Relaxed structures from a DFT study of In on Hf's site near the interface of amorphous HfO2 on amorphous InGaZn4O7

They can include metastable forms and reference structures, such as a clean host or a free molecule. Learned potentials proposed many of the starting structures, and made any amorphous part.

A periodic cell (Ga11Hf39In12O157Zn44, charge +1), relaxed in r2SCAN:
263
Lattice="11 0 0 0 11 0 0 0 26.5684" pbc="T T T"
O 4.437 8.595 0.068
O 2.982 6.451 0.622
O 10.973 7.116 0.564
In 1.484 2.549 0.839
O 6.791 8.977 0.911
O 9.727 9.496 0.908
Zn 0.131 10.82 1.041
Zn 7.345 7.114 1.116
O 1.903 9.998 1.249
O 6.179 5.555 1.306
Zn 2.881 8.376 1.347
Zn 5.881 1.812 1.461
O 1.3 4.506 1.465
O 5.187 10.984 1.51
In 7.995 10.525 1.595
O 10.844 1.597 2.013
Zn 4.416 5.985 1.954
Zn 3.324 0.068 2.099
Zn 10.159 7.914 2.195
O 7.778 1.463 2.3
O 2.611 1.857 2.47
Zn 5.546 9.165 2.485
O 5.345 3.283 2.574
O 8.869 4.14 2.693
Zn 6.895 4.373 2.711
Ga 9.28 2.377 2.77
O 8.407 7.267 2.797
O 4.232 7.826 2.802
Zn 1.444 5.198 3.22
O 3.426 5.461 3.62
O 7.035 9.972 3.582
Zn 0.961 1.852 3.707
O 0.083 6.515 3.667
In 3.698 3.229 3.751
O 10.249 9.182 3.928
O 3.957 10.573 3.969
In 9.001 5.721 4.141
Zn 5.752 0.234 4.38
O 1.685 3.544 4.434
O 9.932 1.884 4.508
Ga 3.65 7.127 4.511
Zn 8.186 8.699 4.462
O 7.039 4.893 4.636
O 2.177 8.36 4.576
Zn 10.107 10.95 4.719
Ga 0.387 7.956 4.788
O 4.994 2.067 5.03
O 1.254 0.315 5.079
Ga 2.72 10.051 5.163
Zn 6.323 3.374 5.497
O 8.218 7.211 5.689
O 5.013 7.415 5.698
Zn 0.982 4.686 5.926
O 9.985 4.962 5.88
Zn 9.512 3.063 6.101
Zn 6.472 6.156 6.106
O 8.85 10.42 6.103
O 2.262 6.069 6.367
O 5.973 10.852 6.381
Ga 1.15 1.354 6.635
O 0.031 7.944 6.583
O 7.724 2.437 6.742
Zn 4.638 1.303 6.765
Zn 5.317 9 6.772
Ga 7.643 0.522 6.945
O 0.407 2.987 6.923
O 5.302 4.527 6.899
O 3.282 9.55 6.881
In 9.404 6.578 7.34
Zn 10.132 9.569 7.35
O 2.817 1.171 7.41
Zn 3.65 5.303 7.478
Zn 1.899 7.613 7.599
O 0.096 0.268 7.698
O 7.563 5.553 8.015
In 6.541 3.677 8.444
O 6.29 8.358 8.389
O 5.205 2.038 8.489
Ga 2.618 10.47 8.464
Zn 0.575 3.894 8.705
O 10.637 5.589 8.744
O 7.664 0.289 8.761
O 9.351 8.407 8.754
O 2.536 4.152 8.931
O 3.471 6.899 8.881
O 1.451 9.067 8.855
Zn 3.271 2.363 9.178
Ga 0.184 0.925 9.425
Zn 4.571 8.384 9.486
Zn 5.694 0.582 9.642
O 4.15 10.277 9.61
In 6.66 6.491 9.652
O 1.983 0.787 9.825
O 10.557 2.59 9.751
In 7.661 9.37 9.813
O 5.3 4.902 10.1
In 10.899 8.936 10.287
Zn 8.221 1.374 10.433
O 7.305 3.131 10.449
O 10.075 10.877 10.398
In 3.248 5.505 10.457
Ga 10.228 5.926 10.479
O 8.379 6.137 10.89
O 5.977 8.046 10.917
O 4.042 2.083 10.998
O 6.854 0.006 11.109
O 0.507 7.111 11.076
Zn 5.506 3.345 11.411
In 3.292 0.036 11.524
O 8.89 8.875 11.507
Zn 10.687 2.622 11.694
Zn 8.349 4.299 11.663
O 10.372 4.549 11.72
O 1.579 9.805 11.913
O 3.678 6.898 12.13
O 2.284 4.554 12.157
Zn 2.012 7.964 12.175
O 9.021 1.59 12.318
Zn 9.397 10.624 12.258
Zn 2.688 2.666 12.401
Zn 8.235 7.392 12.55
Ga 5.123 8 12.65
O 4.656 9.843 12.681
O 0.958 1.782 12.835
Zn 6.397 10.8 12.968
Zn 0.562 5.415 13.07
O 4.966 3.953 13.245
O 6.495 6.964 13.425
O 3.6 1.203 13.463
Zn 3.495 5.304 13.534
O 8.083 4.107 13.579
Zn 1.073 10.79 13.653
O 9.516 6.673 13.846
O 1.377 7.099 13.781
O 6.49 1.604 13.859
Ga 8.206 2.277 13.883
O 10.189 9.941 13.889
Zn 6.367 5.015 14.086
Zn 10.73 8.088 14.325
O 7.164 9.552 14.282
O 10.938 4.357 14.634
Zn 4.108 10.275 14.643
O 4.554 8.184 14.697
Hf 4.747 2.241 14.786
In 0.542 2.459 14.837
O 2.263 9.666 14.806
O 9.398 1.608 15.154
O 2.681 2.899 15.231
Hf 9.276 5.285 15.318
O 3.159 5.762 15.364
Hf 2.593 7.72 15.405
Hf 8.77 10.26 15.393
O 0.955 0.653 15.51
Hf 6.532 7.828 15.506
O 7.271 5.897 15.643
O 4.798 0.614 16.009
O 5.246 3.829 16.011
O 8.507 8.312 16.09
O 0.663 8.008 16.152
O 8.267 3.757 16.254
O 7.581 0.504 16.482
O 2.335 3.271 16.633
O 10.205 9.997 16.734
Hf 1.314 10.236 16.849
O 5.316 6.52 17.004
O 5.938 9.075 17.015
Hf 3.608 4.825 17.131
O 9.842 6.018 17.09
O 2.953 8.787 17.157
Hf 8.781 2.055 17.254
Hf 6.717 4.716 17.41
Hf 10.139 7.995 17.509
Hf 5.912 0.056 17.668
O 1.974 0.668 18.044
O 10.404 3.514 17.991
Hf 4.506 7.952 18.193
O 10.211 1.047 18.328
O 7.321 2.883 18.351
O 3.021 6.319 18.36
O 5.013 4.307 18.527
Hf 0.966 2.256 18.554
O 0.399 9.335 18.681
O 7.768 5.852 18.75
O 8.773 8.654 18.917
O 7.573 0.319 18.961
O 2.368 3.833 19.029
O 4.776 9.891 18.967
O 5.138 1.483 19.168
Hf 9.675 5.104 19.157
O 0.258 6.743 19.228
Hf 9.408 10.582 19.58
O 5.663 7.416 19.827
Hf 4.231 3.22 20.045
Hf 1.857 5.659 20.073
Hf 7.275 2 20.339
O 8.741 3.625 20.347
Hf 7.707 7.641 20.286
Hf 1.142 8.82 20.431
O 0.7 1.974 20.504
O 2.457 10.328 20.62
Hf 4.418 10.989 20.562
O 0.031 4.63 20.71
O 2.761 7.545 20.678
O 9.042 1.116 20.847
O 9.043 6.373 20.937
O 5.923 3.41 21.086
O 10.929 10.36 21.069
O 3.388 1.682 21.172
O 3.52 4.878 21.175
O 8.405 9.508 21.279
O 6.229 0.514 21.407
Hf 10.074 2.742 21.567
Hf 4.734 7.399 21.678
Hf 1.643 0.738 21.909
O 4.778 9.453 21.882
O 0.01 7.967 22.051
O 6.767 7.964 22.151
O 1.427 5.897 22.323
Hf 10.24 5.902 22.497
O 7.876 2.55 22.627
O 5.753 5.87 22.594
Hf 6.683 10.017 22.684
O 1.7 3.122 22.887
Hf 9.967 9.874 22.88
O 10.862 1.132 22.957
Hf 6.542 4.066 22.967
Hf 2.906 4.566 23.122
O 1.608 9.715 23.052
O 10.32 3.947 23.197
O 8.298 5.486 23.446
O 3.628 7.351 23.375
Hf 1.592 7.681 23.463
O 8.338 10.894 23.543
O 4.626 3.46 23.61
O 2.414 0.943 23.833
O 8.902 8.257 23.776
Hf 7.161 7.083 24.103
O 5.764 0.613 24.223
Hf 0.533 2.441 24.515
O 10.988 6.719 24.485
O 6.147 8.912 24.479
Hf 7.769 1.495 24.644
O 2.475 5.667 24.801
O 10.784 9.717 24.807
Hf 4.1 1.871 24.867
Zn 9.15 4.137 24.893
O 7.194 3.563 24.953
O 9.555 2.1 25.11
Hf 1.875 10.402 25.098
O 5.649 6.093 25.222
O 2.143 8.364 25.306
Hf 3.951 7.117 25.445
O 2.415 2.938 25.547
O 0.004 4.109 25.732
Hf 9.882 8.11 25.665
O 3.719 0.027 25.786
O 8.21 7.024 25.922
Hf 5.61 10.177 26.043
O 0.835 0.917 26.06
O 7.337 0.369 26.297
Zn 5.945 4.393 26.269
O 5.132 2.608 26.391
Hf 1.113 5.659 26.377

A periodic cell (Ga11Hf39In12O157Zn44, charge +1), relaxed in r2SCAN:
263
Lattice="11 0 0 0 11 0 0 0 26.5684" pbc="T T T"
O 4.398 8.606 0.113
O 10.951 7.127 0.545
O 2.957 6.466 0.635
In 1.516 2.507 0.854
O 6.773 8.976 0.911
O 9.723 9.508 0.855
Zn 0.172 10.79 1.046
Zn 7.344 7.116 1.112
O 6.175 5.559 1.317
Zn 2.871 8.37 1.432
Zn 5.892 1.799 1.452
O 1.298 4.474 1.471
O 1.87 9.965 1.486
O 5.172 10.979 1.532
In 7.992 10.52 1.577
O 10.879 1.58 2.011
Zn 4.421 6.013 1.969
Zn 3.329 0.048 2.18
Zn 10.173 7.937 2.178
O 7.81 1.453 2.29
O 2.639 1.856 2.494
Zn 5.548 9.142 2.512
O 5.4 3.25 2.602
O 8.907 4.133 2.66
Zn 6.932 4.368 2.693
Ga 9.313 2.368 2.756
O 8.429 7.263 2.776
O 4.237 7.808 2.859
Zn 1.462 5.171 3.226
O 3.445 5.428 3.61
O 0.116 6.518 3.646
O 7.053 9.965 3.578
Zn 0.986 1.839 3.729
In 3.736 3.222 3.762
O 10.26 9.181 3.906
O 3.986 10.575 4.032
In 9.052 5.712 4.112
Zn 5.786 0.234 4.391
Zn 8.213 8.69 4.444
O 9.961 1.882 4.501
O 1.716 3.53 4.45
O 7.102 4.874 4.621
Ga 3.623 7.061 4.589
O 2.193 8.358 4.578
Zn 10.135 10.945 4.719
Ga 0.405 7.962 4.769
O 5.023 2.056 5.049
O 1.261 0.299 5.12
Ga 2.731 10.033 5.194
Zn 6.37 3.356 5.465
O 8.279 7.201 5.663
O 5.054 7.381 5.698
Zn 1.045 4.683 5.938
O 10.05 4.957 5.852
Zn 9.559 3.065 6.099
Zn 6.531 6.138 6.079
O 8.903 10.402 6.115
O 2.364 6.095 6.283
O 6.004 10.838 6.387
O 0.09 7.953 6.578
Ga 1.169 1.343 6.677
O 7.767 2.41 6.736
Zn 5.358 8.981 6.735
Zn 4.669 1.295 6.785
Ga 7.683 0.492 6.949
O 0.447 2.991 6.95
O 5.353 4.5 6.873
O 3.284 9.482 6.909
In 9.476 6.574 7.308
O 2.846 1.122 7.422
Zn 10.195 9.573 7.381
Zn 3.704 5.288 7.455
Zn 1.98 7.663 7.57
O 0.096 0.3 7.765
O 7.646 5.508 7.943
O 6.347 8.34 8.336
In 6.597 3.631 8.397
O 5.23 2.01 8.522
Ga 2.661 10.459 8.494
O 10.727 5.595 8.702
O 7.689 0.251 8.763
Zn 0.637 3.878 8.751
O 3.519 6.899 8.842
O 9.41 8.413 8.778
O 2.612 4.138 8.877
O 1.46 9.086 8.886
Zn 3.325 2.354 9.223
Zn 4.633 8.38 9.44
Ga 0.238 0.947 9.495
In 6.723 6.472 9.541
O 4.207 10.269 9.612
Zn 5.777 0.549 9.654
In 7.703 9.343 9.814
O 2.041 0.783 9.86
O 10.649 2.609 9.864
O 5.389 4.876 10.027
O 7.389 3.059 10.377
In 3.336 5.495 10.421
Ga 10.287 5.959 10.423
In 10.921 8.993 10.353
Zn 8.338 1.331 10.461
O 10.072 10.963 10.491
O 8.431 6.179 10.806
O 6.077 8.002 10.844
O 6.948 0.009 11.147
O 4.063 2.104 11.075
O 0.513 7.142 11.101
Zn 5.598 3.328 11.365
Zn 8.418 4.3 11.483
O 8.932 8.891 11.524
In 3.33 0.019 11.554
O 10.405 4.571 11.655
Zn 10.721 2.644 11.855
O 1.587 9.798 11.928
O 2.276 4.623 12.02
O 3.732 6.895 12.081
Zn 2.094 7.957 12.11
Zn 9.301 10.633 12.348
Zn 2.701 2.688 12.407
Zn 8.272 7.372 12.507
Ga 5.17 7.987 12.526
O 9.078 1.611 12.555
O 4.716 9.761 12.573
O 1.013 1.751 12.963
Zn 0.62 5.476 12.96
Zn 6.362 10.813 13.001
O 5.109 4.022 13.139
O 8.077 4.247 13.366
O 6.501 7.063 13.449
O 3.679 0.916 13.531
Zn 3.444 5.147 13.595
Zn 0.99 10.82 13.614
O 1.418 7.183 13.748
O 6.478 1.667 13.776
O 9.489 6.65 13.845
Ga 8.128 2.458 13.93
Zn 6.404 5.134 13.912
O 10.178 9.877 13.93
O 2.977 3.283 14.328
Zn 10.729 8.03 14.335
O 7.147 9.555 14.297
O 10.98 4.374 14.484
Hf 4.747 2.317 14.684
Zn 4.004 10.297 14.654
O 4.442 8.303 14.77
In 1.098 2.745 14.959
O 2.036 9.881 15.025
Hf 9.246 5.139 15.171
O 3.103 5.818 15.442
Hf 2.538 7.745 15.412
Hf 8.76 10.13 15.438
Hf 6.485 7.814 15.518
O 0.352 0.868 15.644
O 9.9 1.062 15.558
O 8.53 3.189 15.63
O 7.204 5.706 15.63
O 4.748 0.763 16.046
O 5.054 3.806 16.105
O 8.412 8.195 16.131
O 0.597 7.812 16.177
O 7.586 0.549 16.316
O 1.828 3.338 16.841
O 10.177 9.793 16.814
O 9.627 5.823 17.017
O 5.371 6.688 17.007
O 5.902 9.184 16.968
Hf 1.204 10.18 16.995
Hf 3.327 4.674 17.106
O 2.853 8.802 17.205
Hf 8.811 1.956 17.324
Hf 6.5 4.877 17.456
Hf 10.104 7.794 17.539
Hf 5.893 0.148 17.558
O 1.981 0.715 17.911
O 10.241 3.413 18.071
O 7.422 3.182 18.174
Hf 4.464 8.047 18.175
O 10.306 0.917 18.328
O 2.923 6.277 18.32
Hf 0.953 2.312 18.485
O 4.857 4.428 18.533
O 0.469 9.174 18.749
O 7.664 0.574 18.778
O 7.654 5.973 18.793
O 8.758 8.673 18.917
O 4.766 10.011 18.911
O 0.082 6.532 19.067
O 5.224 1.613 19.192
O 2.317 3.832 19.222
Hf 9.507 5.04 19.154
Hf 9.385 10.581 19.59
O 5.58 7.49 19.816
Hf 1.776 5.689 20.035
Hf 4.209 3.335 20.105
Hf 7.223 2.071 20.328
Hf 7.65 7.665 20.265
O 8.623 3.652 20.431
Hf 4.437 0.076 20.535
O 0.663 2.043 20.504
O 2.708 7.584 20.635
Hf 1.207 8.966 20.557
O 2.451 10.503 20.561
O 10.907 4.651 20.746
O 8.982 1.155 20.821
O 8.966 6.401 20.95
O 5.924 3.508 21.102
O 10.871 10.443 21.06
O 3.419 1.772 21.181
O 3.528 5.02 21.206
O 8.348 9.553 21.263
O 6.251 0.545 21.379
Hf 10.039 2.754 21.574
Hf 4.683 7.405 21.675
O 4.731 9.505 21.836
Hf 1.639 0.882 21.881
O 10.962 7.997 22.036
O 6.706 8.006 22.142
O 1.369 5.92 22.309
Hf 10.188 5.898 22.47
O 5.741 5.915 22.617
O 7.804 2.545 22.673
Hf 6.619 10.042 22.695
O 1.686 3.156 22.895
O 1.638 9.704 22.927
Hf 9.898 9.897 22.852
O 10.853 1.174 22.968
Hf 6.526 4.104 23.003
Hf 2.877 4.629 23.127
O 10.274 3.946 23.219
O 3.563 7.331 23.358
O 8.255 5.497 23.459
Hf 1.519 7.687 23.47
O 8.292 10.912 23.548
O 4.591 3.507 23.627
O 2.462 0.962 23.772
O 8.832 8.298 23.772
Hf 7.105 7.107 24.093
O 5.718 0.632 24.215
Hf 0.48 2.488 24.534
O 10.931 6.731 24.472
O 6.064 8.925 24.483
Hf 7.734 1.518 24.652
O 10.805 9.681 24.716
O 2.417 5.697 24.817
Hf 4.083 1.894 24.866
Zn 9.107 4.175 24.922
O 7.166 3.586 24.991
Hf 1.863 10.436 24.975
O 9.522 2.104 25.136
O 5.6 6.118 25.233
O 2.146 8.426 25.274
O 2.368 2.943 25.55
Hf 3.904 7.154 25.458
Hf 9.846 8.119 25.644
O 10.946 4.137 25.744
O 3.665 0.04 25.793
O 8.182 7.027 25.905
O 0.832 0.883 26.028
Hf 5.555 10.185 26.071
O 7.277 0.386 26.304
Zn 5.904 4.415 26.286
O 5.092 2.623 26.407
Hf 1.086 5.648 26.413

A periodic cell (Ga11Hf39In12O157Zn44, charge +1), relaxed in r2SCAN:
263
Lattice="11 0 0 0 11 0 0 0 26.5684" pbc="T T T"
O 3.075 6.435 0.5
O 0.092 7.125 0.622
In 1.481 2.604 0.882
O 6.791 8.996 0.899
O 9.747 9.495 1.006
Zn 0.1 10.877 1.069
Zn 7.367 7.157 1.178
Zn 2.855 8.381 1.2
O 1.892 10.038 1.175
O 6.194 5.602 1.295
O 1.341 4.575 1.437
O 5.205 0.014 1.527
Zn 5.907 1.845 1.474
In 7.989 10.541 1.607
Zn 4.403 5.999 1.9
O 10.843 1.633 2.049
Zn 3.323 0.084 2.068
Zn 10.211 7.906 2.246
O 7.775 1.469 2.355
O 2.616 1.871 2.489
Zn 5.535 9.191 2.469
O 5.36 3.321 2.586
O 8.877 4.158 2.7
Zn 6.907 4.415 2.702
O 4.2 7.863 2.714
Ga 9.275 2.395 2.805
O 8.437 7.285 2.828
Zn 1.453 5.23 3.206
O 3.438 5.499 3.597
O 7.031 9.964 3.582
Zn 0.973 1.873 3.735
In 3.706 3.26 3.749
O 0.094 6.525 3.7
O 3.957 10.577 3.947
O 10.279 9.186 3.966
In 9.013 5.728 4.159
Zn 5.752 0.247 4.36
O 1.691 3.578 4.429
Ga 3.691 7.187 4.428
O 9.942 1.895 4.534
Zn 8.201 8.713 4.472
O 7.047 4.912 4.631
O 2.195 8.369 4.588
Zn 10.129 10.961 4.719
Ga 0.413 7.958 4.825
O 4.994 2.077 5.02
O 1.264 0.327 5.094
Ga 2.734 10.067 5.16
Zn 6.324 3.387 5.47
O 5.037 7.449 5.637
O 8.231 7.223 5.7
Zn 0.976 4.681 5.938
O 9.985 4.961 5.891
Zn 9.517 3.068 6.12
Zn 6.479 6.178 6.092
O 8.86 10.432 6.094
O 2.223 6.056 6.422
O 5.985 10.866 6.366
O 0.039 7.955 6.615
Ga 1.153 1.353 6.657
O 7.724 2.448 6.735
Zn 4.647 1.309 6.754
Zn 5.334 9.009 6.755
Ga 7.651 0.533 6.93
O 0.406 2.984 6.946
O 5.317 4.545 6.876
O 3.315 9.573 6.871
In 9.416 6.576 7.345
Zn 10.126 9.586 7.345
O 2.83 1.18 7.409
Zn 3.66 5.299 7.446
Zn 1.896 7.593 7.635
O 0.105 0.274 7.73
O 7.582 5.557 8.005
In 6.565 3.685 8.414
O 6.308 8.354 8.368
O 5.23 2.043 8.478
Ga 2.656 10.469 8.455
O 7.699 0.29 8.745
Zn 0.604 3.887 8.729
O 10.627 5.559 8.749
O 9.348 8.414 8.748
O 2.566 4.144 8.916
O 3.501 6.904 8.871
O 1.489 9.071 8.87
Zn 3.306 2.363 9.169
Ga 0.231 0.928 9.46
Zn 4.604 8.381 9.474
Zn 5.764 0.582 9.606
In 6.692 6.488 9.645
O 4.21 10.284 9.574
O 2.035 0.787 9.825
In 7.668 9.366 9.814
O 10.664 2.595 9.859
O 5.338 4.895 10.054
In 10.884 8.93 10.253
Zn 8.295 1.384 10.418
O 7.366 3.133 10.411
In 3.289 5.49 10.421
O 10.109 10.876 10.415
Ga 10.248 5.904 10.487
O 8.398 6.123 10.901
O 6.032 8.056 10.908
O 4.08 2.096 10.998
O 0.535 7.114 11.009
O 6.919 0.02 11.099
Zn 5.585 3.34 11.364
In 3.367 0.054 11.48
O 8.911 8.861 11.511
Zn 8.39 4.279 11.669
Zn 10.767 2.642 11.826
O 10.414 4.565 11.762
O 1.658 9.834 11.883
Zn 2.054 7.97 12.033
O 2.306 4.569 12.131
O 3.723 6.934 12.063
O 9.087 1.61 12.306
Zn 9.359 10.62 12.258
Zn 2.78 2.697 12.411
Zn 8.23 7.378 12.555
Ga 5.145 8.046 12.642
O 4.71 9.887 12.622
O 1.038 1.803 13.029
Zn 6.445 10.81 12.962
O 5.041 3.979 13.142
Zn 0.591 5.495 13.09
Zn 3.596 5.324 13.427
O 3.636 1.19 13.48
O 6.476 6.993 13.459
Zn 1.049 10.821 13.509
O 8.143 4.103 13.588
O 1.361 7.263 13.68
O 6.536 1.618 13.801
O 9.539 6.681 13.838
Ga 8.264 2.265 13.879
O 10.246 10.018 13.878
Zn 6.421 5.002 14.134
Zn 10.693 8.143 14.322
O 7.239 9.588 14.281
Zn 4.095 10.384 14.622
Hf 4.807 2.279 14.738
O 0.046 4.377 14.652
O 4.532 8.373 14.664
In 1.077 2.661 15
O 2.129 10.022 14.955
O 9.308 1.485 15.173
O 3.052 3.323 15.222
O 3.213 5.991 15.175
Hf 9.327 5.264 15.299
Hf 2.558 7.883 15.291
Hf 8.812 10.323 15.43
Hf 6.582 7.866 15.516
O 7.357 5.955 15.666
O 5.48 3.944 15.819
O 4.829 0.693 16.028
O 0.666 7.917 16.102
O 8.512 8.359 16.142
O 8.297 3.753 16.227
O 0.822 1.276 16.416
O 7.615 0.408 16.655
Hf 3.722 4.806 16.725
O 10.338 9.984 16.665
O 5.303 6.494 16.933
O 5.903 9.028 17.046
Hf 1.363 10.295 16.988
O 9.819 5.993 17.086
O 2.949 8.774 17.106
Hf 8.828 2.071 17.231
Hf 6.758 4.707 17.402
O 2.238 3.506 17.537
Hf 10.177 7.974 17.503
Hf 5.882 0.009 17.702
O 10.317 3.443 18.063
O 2.996 6.154 18.207
Hf 4.451 7.886 18.176
O 7.348 2.863 18.349
O 4.943 4.211 18.313
O 2.088 0.455 18.421
O 10.077 0.923 18.445
Hf 0.872 2.026 18.454
O 0.537 9.207 18.646
O 7.739 5.848 18.776
O 2.182 3.681 19.006
O 8.822 8.629 18.97
O 4.684 9.845 18.971
O 7.405 0.249 19.147
O 5.107 1.451 19.132
O 0.172 6.679 19.145
Hf 9.644 5.077 19.158
Hf 9.218 10.572 19.717
O 5.636 7.392 19.817
Hf 4.256 3.184 19.918
Hf 1.846 5.744 19.899
Hf 7.668 7.606 20.302
Hf 7.229 2.033 20.413
O 8.717 3.633 20.416
O 0.658 1.955 20.52
O 2.788 7.555 20.493
Hf 1.133 8.906 20.477
Hf 4.391 0.005 20.552
O 0.023 4.667 20.729
O 3.222 4.629 20.944
O 9.05 6.379 20.926
O 2.468 10.308 20.88
O 8.964 1.145 20.978
O 5.87 3.522 21.003
O 3.383 1.716 21.141
O 10.832 10.351 21.081
O 8.231 9.463 21.325
O 6.141 0.592 21.488
Hf 10.112 2.751 21.556
Hf 4.667 7.451 21.66
O 4.856 9.485 21.832
Hf 1.661 0.859 21.97
O 0.022 7.975 22.054
O 6.69 7.743 22.227
O 1.49 5.986 22.273
Hf 10.328 5.897 22.391
O 4.976 5.662 22.506
O 7.615 2.575 22.669
Hf 6.671 10.018 22.674
O 1.679 3.126 22.905
O 10.849 1.175 22.997
Hf 6.436 4.173 22.984
Hf 2.995 4.582 22.972
Hf 10.04 9.96 23.016
O 10.238 4.008 23.189
O 1.373 9.777 23.194
O 8.062 5.549 23.335
O 3.599 7.785 23.388
Hf 1.572 7.713 23.511
O 8.33 10.944 23.54
O 4.602 3.384 23.631
O 2.414 0.95 23.903
O 8.987 8.336 23.868
O 5.73 0.62 24.306
Hf 7.319 7.201 24.254
O 0.007 6.722 24.518
O 6.204 8.962 24.489
Hf 7.712 1.548 24.627
Hf 0.521 2.501 24.55
O 2.554 5.763 24.641
Hf 4.059 1.911 24.94
Zn 9.12 4.163 24.895
O 7.189 3.642 24.972
O 10.714 9.861 24.998
O 9.519 2.151 25.086
O 5.726 6.129 25.126
Hf 1.845 10.437 25.214
Hf 4.029 7.176 25.321
O 2.036 8.366 25.403
O 2.397 3.023 25.597
O 10.993 4.176 25.714
Hf 9.998 8.145 25.768
O 3.698 0.08 25.878
O 8.334 7.041 26.03
Hf 5.614 10.246 26.044
O 0.818 1.005 26.111
O 7.343 0.427 26.328
Zn 5.965 4.438 26.283
Hf 1.194 5.693 26.297
O 5.138 2.663 26.43
O 4.44 8.632 26.554
